Relaxed structures: P21/m ZrS3(001) on F-43m InP(110)

4 cells of ZrS3(001) on 3 of InP(110), with [010] along [1-1-2]; the film is strained by −0.9% and −0.9% in the plane and +0.8% along its normal. The learned potential PET-MAD placed the film on the substrate, for up to three pairs of terminations. DFT then relaxed up to 6 Å on each side of the interface, with the rest of the substrate held and the rest of the film rigid, and the same atoms of each slab alone.

The interface (33 In, 33 P, 72 S and 24 Zr atoms), relaxed in r2SCAN+rVV10:
162
Lattice="4.162 5.886 0 -8.3241 5.886 0 0 0 61.44" pbc="T T F"
P -2.083 4.235 6.612
P 2.079 4.235 6.612
P -2.083 10.121 6.612
In -4.165 5.468 7.273
In -0.003 5.468 7.273
In -4.165 11.354 7.273
In -2.078 2.93 8.833
In -6.24 8.816 8.833
In -2.078 8.816 8.833
P 0.002 1.466 8.933
P -4.16 7.352 8.933
P 0.002 7.352 8.933
P -2.08 4.383 10.966
P 2.082 4.383 10.966
In -4.16 5.865 11.027
In 0.002 5.865 11.027
P -2.08 10.269 10.966
In -4.16 11.752 11.027
P 0 1.472 13.073
In -2.081 2.943 13.073
In 2.081 2.943 13.073
P -4.162 7.357 13.073
P 0 7.357 13.073
In -2.081 8.829 13.073
In 0 0 15.154
P -6.243 4.414 15.154
P -2.081 4.415 15.154
P 2.081 4.415 15.154
In -4.162 5.886 15.154
In 0 5.886 15.154
P 0 1.472 17.235
In -2.081 2.943 17.235
In 2.081 2.943 17.235
P -4.162 7.357 17.235
P 0 7.357 17.235
In -2.081 8.829 17.235
In 0 0 19.316
P -6.243 4.414 19.316
P -2.081 4.415 19.316
P 2.081 4.415 19.316
In -4.162 5.886 19.316
In 0 5.886 19.316
P 0 1.472 21.397
In -2.081 2.943 21.397
In 2.081 2.943 21.397
P -4.162 7.357 21.397
P 0 7.357 21.397
In -2.081 8.829 21.397
P -2.086 4.399 23.487
P 2.082 4.39 23.495
In -4.163 5.883 23.463
In 0.001 5.871 23.451
P -2.081 10.286 23.486
In -4.165 11.761 23.453
P -0.004 1.484 25.537
P -0.003 7.362 25.537
In 2.083 2.945 25.625
In -2.087 2.953 25.611
P -4.154 7.366 25.556
In -2.075 8.845 25.611
In -0.004 5.494 27.223
In -4.162 11.382 27.216
In -4.141 5.511 27.266
P -2.073 4.207 27.835
P 2.079 4.24 27.822
P -2.075 10.133 27.81
S -3.935 6.25 30.724
S -0.306 8.117 30.747
S 0.197 3.343 30.802
S -4.426 11.039 30.797
S 2.196 6.336 30.885
S -6.437 8.037 30.884
S -2.244 5.084 30.979
S -1.995 9.29 30.977
Zr -0.037 1.306 32.422
Zr -4.203 4.238 32.432
Zr 2.044 4.239 32.421
Zr -2.117 7.192 32.441
S -2.122 2.767 33.34
S -6.278 5.719 33.339
S -0.032 5.718 33.341
S -4.204 8.654 33.339
S 1.001 2.776 34.31
S -3.17 5.718 34.318
S 3.089 5.712 34.307
S -1.068 8.653 34.323
Zr -1.078 4.242 35.222
Zr -5.24 7.185 35.222
Zr 1.003 7.185 35.222
Zr -3.159 10.128 35.222
S -1.276 2.174 36.8
S -2.958 3.373 36.801
S -5.439 5.117 36.8
S 0.804 5.117 36.8
S -7.12 6.316 36.801
S -0.877 6.316 36.801
S -3.358 8.06 36.8
S -5.039 9.259 36.801
S 0.894 2.839 39.862
S -0.786 4.039 39.878
S -3.268 5.782 39.862
S 2.975 5.782 39.862
S -4.948 6.982 39.878
S 1.295 6.982 39.878
S -1.187 8.725 39.862
S -2.867 9.925 39.878
Zr -0.983 1.963 41.45
Zr -5.145 4.906 41.45
Zr 1.098 4.906 41.45
Zr -3.064 7.849 41.45
S -3.062 3.437 42.359
S -7.224 6.38 42.359
S -0.981 6.38 42.359
S -5.143 9.323 42.359
S 0.059 3.435 43.331
S -4.103 6.378 43.331
S 2.14 6.378 43.331
S -2.022 9.321 43.331
Zr -2.021 4.909 44.24
Zr -6.183 7.852 44.24
Zr 0.06 7.852 44.24
Zr -4.102 10.795 44.24
S 0.261 1.097 45.82
S -2.22 2.841 45.819
S -3.902 4.04 45.82
S 2.341 4.04 45.82
S -6.382 5.784 45.819
S -0.139 5.784 45.819
S -1.82 6.983 45.82
S -4.301 8.727 45.819
S -0.049 3.506 48.88
S -1.729 4.706 48.897
S -4.211 6.449 48.88
S 2.032 6.449 48.88
S -5.891 7.649 48.897
S 0.352 7.649 48.897
S -2.13 9.392 48.88
S -3.81 10.592 48.897
Zr -1.926 2.63 50.469
Zr -6.088 5.573 50.469
Zr 0.155 5.573 50.469
Zr -4.007 8.516 50.469
S 0.156 1.157 51.386
S -4.006 4.1 51.386
S 2.237 4.1 51.386
S -1.925 7.043 51.386
S -0.886 4.102 52.34
S -5.049 7.045 52.34
S 1.195 7.045 52.34
S -2.968 9.988 52.34
Zr 1.194 2.632 53.263
Zr -2.968 5.575 53.263
Zr 3.275 5.575 53.263
Zr -0.887 8.518 53.263
S -0.692 1.76 54.84
S -4.854 4.703 54.84
S 1.389 4.703 54.84
S -2.773 7.646 54.84
S -3.17 3.509 54.85
S -7.332 6.452 54.85
S -1.089 6.452 54.85
S -5.251 9.395 54.85

The strained slab of P21/m ZrS3(001) alone (72 S and 24 Zr atoms), relaxed in r2SCAN+rVV10:
96
Lattice="4.162 5.886 0 -8.3241 5.886 0 0 0 38.4" pbc="T T F"
S 0.159 3.366 7.21
S -2.312 5.113 7.205
S -4.003 6.309 7.21
S 2.24 6.309 7.21
S -6.474 8.056 7.205
S -0.231 8.056 7.205
S -1.922 9.252 7.21
S -4.393 10.999 7.205
Zr -0.034 1.295 8.786
Zr -4.196 4.238 8.786
Zr 2.047 4.238 8.786
Zr -2.115 7.181 8.786
S -2.115 2.767 9.697
S -6.277 5.71 9.697
S -0.034 5.71 9.697
S -4.196 8.652 9.697
S 1.007 2.766 10.667
S -3.155 5.709 10.667
S 3.088 5.709 10.667
S -1.074 8.652 10.667
Zr -1.075 4.237 11.577
Zr -5.237 7.18 11.577
Zr 1.006 7.18 11.577
Zr -3.156 10.123 11.577
S -1.273 2.169 13.155
S -2.955 3.368 13.156
S -5.435 5.112 13.155
S 0.808 5.112 13.155
S -7.117 6.311 13.156
S -0.874 6.311 13.156
S -3.354 8.055 13.155
S -5.036 9.254 13.156
S 0.897 2.834 16.217
S -0.782 4.034 16.233
S -3.265 5.777 16.217
S 2.978 5.777 16.217
S -4.944 6.977 16.233
S 1.298 6.977 16.233
S -1.184 8.72 16.217
S -2.863 9.92 16.233
Zr -0.979 1.958 17.806
Zr -5.141 4.902 17.806
Zr 1.102 4.902 17.806
Zr -3.06 7.845 17.806
S -3.059 3.432 18.714
S -7.221 6.375 18.714
S -0.978 6.375 18.714
S -5.14 9.318 18.714
S 0.063 3.43 19.686
S -4.1 6.373 19.686
S 2.143 6.373 19.686
S -2.019 9.316 19.686
Zr -2.018 4.904 20.595
Zr -6.18 7.847 20.595
Zr 0.063 7.847 20.595
Zr -4.099 10.79 20.595
S 0.264 1.092 22.175
S -2.216 2.836 22.174
S -3.898 4.035 22.175
S 2.345 4.035 22.175
S -6.378 5.779 22.174
S -0.135 5.779 22.174
S -1.817 6.978 22.175
S -4.297 8.722 22.174
S -0.046 3.501 25.235
S -4.208 6.444 25.235
S 2.035 6.444 25.235
S -2.127 9.387 25.235
S -1.726 4.701 25.252
S -5.888 7.644 25.252
S 0.355 7.644 25.252
S -3.807 10.587 25.252
Zr -1.923 2.626 26.824
Zr -6.085 5.569 26.824
Zr 0.158 5.569 26.824
Zr -4.004 8.511 26.824
S 0.159 1.152 27.741
S -4.003 4.095 27.741
S 2.24 4.095 27.741
S -1.922 7.038 27.741
S -0.883 4.097 28.696
S -5.045 7.04 28.696
S 1.198 7.04 28.696
S -2.964 9.983 28.696
Zr 1.198 2.627 29.618
Zr -2.964 5.57 29.618
Zr 3.279 5.57 29.618
Zr -0.883 8.513 29.618
S -0.688 1.755 31.195
S -3.166 3.504 31.206
S -4.85 4.698 31.195
S 1.393 4.698 31.195
S -7.328 6.447 31.206
S -1.085 6.447 31.206
S -2.769 7.641 31.195
S -5.247 9.39 31.206
